Relaxed crystal structures

TaSn (I41/amd), relaxed in r2SCAN:
{"group": "I4_1/amd", "origin": 2, "cell": {"a": 4.175, "c": 9}, "sites": [["Ta", "4a", 0, 0.75, 0.125], ["Sn", "4b", 0, 0.25, 0.375]]}

TaSn (P6/mmm), relaxed in r2SCAN:
{"group": "P6/mmm", "cell": {"a": 5.769, "c": 4.795}, "sites": [["Ta", "3f", 0.5, 0, 0], ["Sn", "1a", 0, 0, 0], ["Sn", "2d", "1/3", "2/3", 0.5]]}

TaSn (Pnma), relaxed in r2SCAN:
{"group": "Pnma", "cell": {"a": 6.968, "b": 3.449, "c": 7.116}, "sites": [["Ta", "4c", 0.0006, 0.25, 0.156], ["Sn", "4c", 0.1691, 0.25, 0.5638]]}

TaSn (P-3m1), relaxed in r2SCAN:
{"group": "P-3m1", "cell": {"a": 4.688, "c": 111.733}, "sites": [["Ta", "2d", "1/3", "2/3", 0.0043], ["Ta", "2c", 0, 0, 0.0127], ["Ta", "2d", "2/3", "1/3", 0.0212], ["Ta", "2d", "1/3", "2/3", 0.0299], ["Ta", "2c", 0, 0, 0.0383], ["Ta", "2d", "2/3", "1/3", 0.0467], ["Ta", "2d", "1/3", "2/3", 0.0554], ["Ta", "2c", 0, 0, 0.0638], ["Ta", "2d", "2/3", "1/3", 0.0723], ["Ta", "2d", "1/3", "2/3", 0.0809], ["Ta", "2c", 0, 0, 0.0894], ["Ta", "2d", "2/3", "1/3", 0.0978], ["Ta", "2d", "1/3", "2/3", 0.1066], ["Ta", "2c", 0, 0, 0.1149], ["Ta", "2d", "2/3", "1/3", 0.1232], ["Ta", "2d", "1/3", "2/3", 0.1322], ["Ta", "2c", 0, 0, 0.1405], ["Ta", "2d", "2/3", "1/3", 0.1486], ["Ta", "2d", "1/3", "2/3", 0.1578], ["Ta", "2c", 0, 0, 0.1648], ["Sn", "2d", "2/3", "1/3", 0.1741], ["Sn", "2d", "1/3", "2/3", 0.1839], ["Sn", "2d", "1/3", "2/3", 0.2094], ["Sn", "2c", 0, 0, 0.2174], ["Sn", "2c", 0, 0, 0.2429], ["Sn", "2d", "2/3", "1/3", 0.2511], ["Sn", "2d", "2/3", "1/3", 0.2766], ["Sn", "2d", "1/3", "2/3", 0.2848], ["Sn", "2d", "1/3", "2/3", 0.3103], ["Sn", "2c", 0, 0, 0.3185], ["Sn", "2c", 0, 0, 0.344], ["Sn", "2d", "2/3", "1/3", 0.3522], ["Sn", "2d", "2/3", "1/3", 0.3779], ["Sn", "2c", 0, 0, 0.3861], ["Sn", "2c", 0, 0, 0.4116], ["Sn", "2d", "1/3", "2/3", 0.4198], ["Sn", "2d", "1/3", "2/3", 0.4453], ["Sn", "2d", "2/3", "1/3", 0.4535], ["Sn", "2d", "2/3", "1/3", 0.479], ["Sn", "2c", 0, 0, 0.4873]]}

TaSn (Pmma), relaxed in r2SCAN:
{"group": "Pmma", "cell": {"a": 4.671, "b": 4.686, "c": 96.692}, "sites": [["Ta", "2e", 0.25, 0, 0.0085], ["Ta", "2f", 0.75, 0.5, 0.0085], ["Ta", "2e", 0.75, 0, 0.0256], ["Ta", "2f", 0.25, 0.5, 0.0256], ["Ta", "2e", 0.25, 0, 0.0426], ["Ta", "2f", 0.75, 0.5, 0.0426], ["Ta", "2e", 0.75, 0, 0.0597], ["Ta", "2f", 0.25, 0.5, 0.0596], ["Ta", "2e", 0.25, 0, 0.0768], ["Ta", "2f", 0.75, 0.5, 0.0768], ["Ta", "2e", 0.75, 0, 0.0938], ["Ta", "2f", 0.25, 0.5, 0.0939], ["Ta", "2e", 0.25, 0, 0.1108], ["Ta", "2f", 0.75, 0.5, 0.1108], ["Ta", "2e", 0.75, 0, 0.1282], ["Ta", "2f", 0.25, 0.5, 0.1283], ["Ta", "2e", 0.25, 0, 0.1451], ["Ta", "2f", 0.75, 0.5, 0.1451], ["Ta", "2e", 0.75, 0, 0.1615], ["Ta", "2f", 0.25, 0.5, 0.1606], ["Sn", "2e", 0.25, 0, 0.1784], ["Sn", "2f", 0.75, 0.5, 0.1826], ["Sn", "2f", 0.25, 0.5, 0.204], ["Sn", "2e", 0.25, 0, 0.2216], ["Sn", "2e", 0.75, 0, 0.2387], ["Sn", "2f", 0.75, 0.5, 0.2555], ["Sn", "2f", 0.25, 0.5, 0.2725], ["Sn", "2e", 0.25, 0, 0.2893], ["Sn", "2e", 0.75, 0, 0.3062], ["Sn", "2f", 0.75, 0.5, 0.323], ["Sn", "2f", 0.25, 0.5, 0.3399], ["Sn", "2e", 0.25, 0, 0.3567], ["Sn", "2e", 0.75, 0, 0.3736], ["Sn", "2f", 0.75, 0.5, 0.3904], ["Sn", "2f", 0.25, 0.5, 0.4073], ["Sn", "2e", 0.25, 0, 0.4241], ["Sn", "2e", 0.75, 0, 0.441], ["Sn", "2f", 0.75, 0.5, 0.4578], ["Sn", "2f", 0.25, 0.5, 0.4747], ["Sn", "2e", 0.25, 0, 0.4916]]}

Ta4Sn (R-3m), relaxed in r2SCAN:
{"group": "R-3m", "cell": {"a": 4.741, "c": 14.362}, "sites": [["Sn", "3a", 0, 0, 0], ["Ta", "6c", 0, 0, 0.2045], ["Ta", "6c", 0, 0, 0.4069]]}

Ta13Sn3 (Pmmm), relaxed in r2SCAN:
{"group": "Pmmm", "cell": {"a": 5.302, "b": 5.284, "c": 10.561}, "sites": [["Ta", "1a", 0, 0, 0], ["Sn", "1c", 0, 0, 0.5], ["Sn", "2t", 0.5, 0.5, 0.2502], ["Ta", "2o", 0.5, 0.2442, 0], ["Ta", "2p", 0.5, 0.2494, 0.5], ["Ta", "4w", 0.2463, 0, 0.2452], ["Ta", "2r", 0, 0.5, 0.1226], ["Ta", "2r", 0, 0.5, 0.3749]]}

TaSn (Pmm2), relaxed in r2SCAN:
{"group": "Pmm2", "cell": {"a": 5.27, "b": 5.275, "c": 55.856}, "sites": [["Sn", "1a", 0, 0, 0], ["Sn", "1d", 0.5, 0.5, 0.0469], ["Sn", "1a", 0, 0, 0.0939], ["Sn", "1d", 0.5, 0.5, 0.1415], ["Sn", "1a", 0, 0, 0.189], ["Sn", "1d", 0.5, 0.5, 0.2366], ["Sn", "1a", 0, 0, 0.2842], ["Sn", "1d", 0.5, 0.5, 0.3318], ["Sn", "1a", 0, 0, 0.3793], ["Sn", "1d", 0.5, 0.5, 0.4271], ["Sn", "1a", 0, 0, 0.4737], ["Sn", "1d", 0.5, 0.5, 0.5212], ["Ta", "2h", 0.5, 0.25, 0.0003], ["Ta", "2e", 0.2489, 0, 0.0464], ["Ta", "2h", 0.5, 0.2508, 0.0941], ["Ta", "2e", 0.2495, 0, 0.1414], ["Ta", "2h", 0.5, 0.2512, 0.189], ["Ta", "2e", 0.2488, 0, 0.2367], ["Ta", "2h", 0.5, 0.2514, 0.2842], ["Ta", "2e", 0.2488, 0, 0.3318], ["Ta", "2h", 0.5, 0.2509, 0.3794], ["Ta", "2e", 0.2492, 0, 0.4268], ["Ta", "2h", 0.5, 0.2504, 0.4746], ["Ta", "2e", 0.2439, 0, 0.5206], ["Ta", "1b", 0, 0.5, 0.0215], ["Ta", "1b", 0, 0.5, 0.0696], ["Ta", "1b", 0, 0.5, 0.1177], ["Ta", "1b", 0, 0.5, 0.1654], ["Ta", "1b", 0, 0.5, 0.2128], ["Ta", "1b", 0, 0.5, 0.2604], ["Ta", "1b", 0, 0.5, 0.308], ["Ta", "1b", 0, 0.5, 0.3556], ["Ta", "1b", 0, 0.5, 0.4033], ["Ta", "1b", 0, 0.5, 0.451], ["Ta", "1b", 0, 0.5, 0.5], ["Ta", "1b", 0, 0.5, 0.5498], ["Sn", "1a", 0, 0, 0.5692], ["Sn", "1d", 0.5, 0.5, 0.5733], ["Sn", "1b", 0, 0.5, 0.6041], ["Sn", "1c", 0.5, 0, 0.6084], ["Sn", "1a", 0, 0, 0.6414], ["Sn", "1d", 0.5, 0.5, 0.6382], ["Sn", "1b", 0, 0.5, 0.6741], ["Sn", "1c", 0.5, 0, 0.6797], ["Sn", "1a", 0, 0, 0.712], ["Sn", "1d", 0.5, 0.5, 0.7103], ["Sn", "1b", 0, 0.5, 0.7458], ["Sn", "1c", 0.5, 0, 0.7454], ["Sn", "1a", 0, 0, 0.7801], ["Sn", "1d", 0.5, 0.5, 0.7824], ["Sn", "1b", 0, 0.5, 0.8188], ["Sn", "1c", 0.5, 0, 0.8128], ["Sn", "1a", 0, 0, 0.8493], ["Sn", "1d", 0.5, 0.5, 0.853], ["Sn", "1b", 0, 0.5, 0.8938], ["Sn", "1c", 0.5, 0, 0.8813], ["Sn", "1a", 0, 0, 0.9228], ["Sn", "1d", 0.5, 0.5, 0.9243], ["Sn", "1c", 0.5, 0, 0.9523], ["Sn", "1b", 0, 0.5, 0.9691]]}

TaSn (P4/m), relaxed in r2SCAN:
{"group": "P4/m", "cell": {"a": 7.209, "c": 3.844}, "sites": [["Ta", "1a", 0, 0, 0], ["Ta", "4k", 0.3177, 0.8644, 0.5], ["Sn", "4j", 0.3736, 0.1598, 0], ["Sn", "1d", 0.5, 0.5, 0.5]]}

Ta5Sn4 (P4/m), relaxed in r2SCAN:
{"group": "P4/m", "cell": {"a": 6.762, "c": 4.071}, "sites": [["Ta", "1a", 0, 0, 0], ["Ta", "4k", 0.2989, 0.8989, 0.5], ["Sn", "4j", 0.3931, 0.1988, 0]]}

Ta8Sn (P-3m1), relaxed in r2SCAN:
{"group": "P-3m1", "cell": {"a": 4.709, "c": 8.587}, "sites": [["Sn", "1a", 0, 0, 0], ["Ta", "2d", "1/3", "2/3", 0.1258], ["Ta", "2d", "2/3", "1/3", 0.2165], ["Ta", "2c", 0, 0, 0.3357], ["Ta", "2d", "1/3", "2/3", 0.4496]]}

TaSn (P-3m1), relaxed in r2SCAN:
{"group": "P-3m1", "cell": {"a": 4.656, "c": 113.15}, "sites": [["Ta", "2d", "1/3", "2/3", 0.0043], ["Ta", "2c", 0, 0, 0.0127], ["Ta", "2d", "2/3", "1/3", 0.0211], ["Ta", "2d", "1/3", "2/3", 0.0297], ["Ta", "2c", 0, 0, 0.038], ["Ta", "2d", "2/3", "1/3", 0.0465], ["Ta", "2d", "1/3", "2/3", 0.0551], ["Ta", "2c", 0, 0, 0.0634], ["Ta", "2d", "2/3", "1/3", 0.0719], ["Ta", "2d", "1/3", "2/3", 0.0805], ["Ta", "2c", 0, 0, 0.0887], ["Ta", "2d", "2/3", "1/3", 0.0974], ["Ta", "2d", "1/3", "2/3", 0.1059], ["Ta", "2c", 0, 0, 0.1142], ["Ta", "2d", "2/3", "1/3", 0.1227], ["Ta", "2d", "1/3", "2/3", 0.1313], ["Ta", "2c", 0, 0, 0.1396], ["Ta", "2d", "2/3", "1/3", 0.1475], ["Ta", "2d", "1/3", "2/3", 0.157], ["Ta", "2c", 0, 0, 0.1649], ["Sn", "2d", "2/3", "1/3", 0.1728], ["Sn", "2c", 0, 0, 0.1918], ["Sn", "2d", "2/3", "1/3", 0.2027], ["Sn", "2d", "2/3", "1/3", 0.228], ["Sn", "2d", "1/3", "2/3", 0.2364], ["Sn", "2d", "1/3", "2/3", 0.2615], ["Sn", "2c", 0, 0, 0.2699], ["Sn", "2c", 0, 0, 0.295], ["Sn", "2d", "2/3", "1/3", 0.3033], ["Sn", "2d", "2/3", "1/3", 0.3286], ["Sn", "2c", 0, 0, 0.337], ["Sn", "2c", 0, 0, 0.3621], ["Sn", "2d", "1/3", "2/3", 0.3704], ["Sn", "2d", "1/3", "2/3", 0.3955], ["Sn", "2d", "2/3", "1/3", 0.4038], ["Sn", "2d", "2/3", "1/3", 0.429], ["Sn", "2c", 0, 0, 0.4373], ["Sn", "2c", 0, 0, 0.4624], ["Sn", "2d", "1/3", "2/3", 0.4707], ["Sn", "2d", "1/3", "2/3", 0.4959]]}

TaSn (Imm2), relaxed in r2SCAN:
{"group": "Imm2", "cell": {"a": 5.702, "b": 9.301, "c": 16.918}, "sites": [["Ta", "8e", 0.251, 0.2509, 0.25], ["Ta", "2b", 0, 0.5, 0.8467], ["Ta", "4d", 0, 0.229, 0.4152], ["Ta", "4d", 0, 0.242, 0.5789], ["Ta", "4c", 0.2616, 0, 0.0006], ["Sn", "2b", 0, 0.5, 0.1643], ["Sn", "4d", 0, 0.1793, 0.1074], ["Sn", "4d", 0, 0.1917, 0.8954], ["Sn", "2b", 0, 0.5, 0.6702], ["Sn", "2b", 0, 0.5, 0.339], ["Sn", "2a", 0, 0, 0.2944], ["Sn", "2a", 0, 0, 0.7004], ["Sn", "4c", 0.2536, 0, 0.5006]]}

TaSn (Pmmm), relaxed in r2SCAN:
{"group": "Pmmm", "cell": {"a": 5.648, "b": 9.402, "c": 13.809}, "sites": [["Ta", "2i", 0.2539, 0, 0], ["Ta", "4v", 0.5, 0.2711, 0.0996], ["Ta", "2r", 0, 0.5, 0.1856], ["Ta", "8A", 0.2552, 0.2551, 0.3129], ["Ta", "2s", 0.5, 0, 0.3981], ["Sn", "2k", 0.2449, 0.5, 0], ["Sn", "4u", 0, 0.2013, 0.1251], ["Sn", "2s", 0.5, 0, 0.1929], ["Sn", "2t", 0.5, 0.5, 0.2471], ["Sn", "2q", 0, 0, 0.3097], ["Sn", "2r", 0, 0.5, 0.3966], ["Sn", "2p", 0.5, 0.3018, 0.5], ["Sn", "2n", 0, 0.1637, 0.5]]}

TaSn (R-3m), relaxed in r2SCAN:
{"group": "R-3m", "cell": {"a": 14.341, "c": 8.965}, "sites": [["Ta", "3a", 0, 0, 0], ["Ta", "18h", 0.0724, 0.9276, 0.2493], ["Ta", "18h", 0.116, 0.884, 0.5938], ["Sn", "3b", 0, 0, 0.5], ["Sn", "18f", 0.3925, 0, 0], ["Sn", "18h", 0.1147, 0.8853, 0.9286]]}
